Relaxed structures from a DFT study of gaseous TiH; name: titanium monohydride

They can include metastable forms and fragments. An ion may have rearranged or come apart. Learned potentials proposed many of the starting structures.

The neutral form of TiH (1 H and 1 Ti atoms, quartet), relaxed in ωB97X-D3(BJ):
2
pbc="F F F"
Ti -0.231 -0.283 -0.809
H 0.231 0.283 0.809

The cation of TiH (1 H and 1 Ti atoms, charge +1, triplet), relaxed in ωB97X-D3(BJ):
2
pbc="F F F"
Ti -0.247 -0.272 -0.765
H 0.247 0.272 0.765

The anion of TiH (1 H and 1 Ti atoms, charge -1, triplet), relaxed in ωB97X-D3(BJ):
2
pbc="F F F"
Ti -0.272 -0.299 -0.842
H 0.272 0.299 0.842
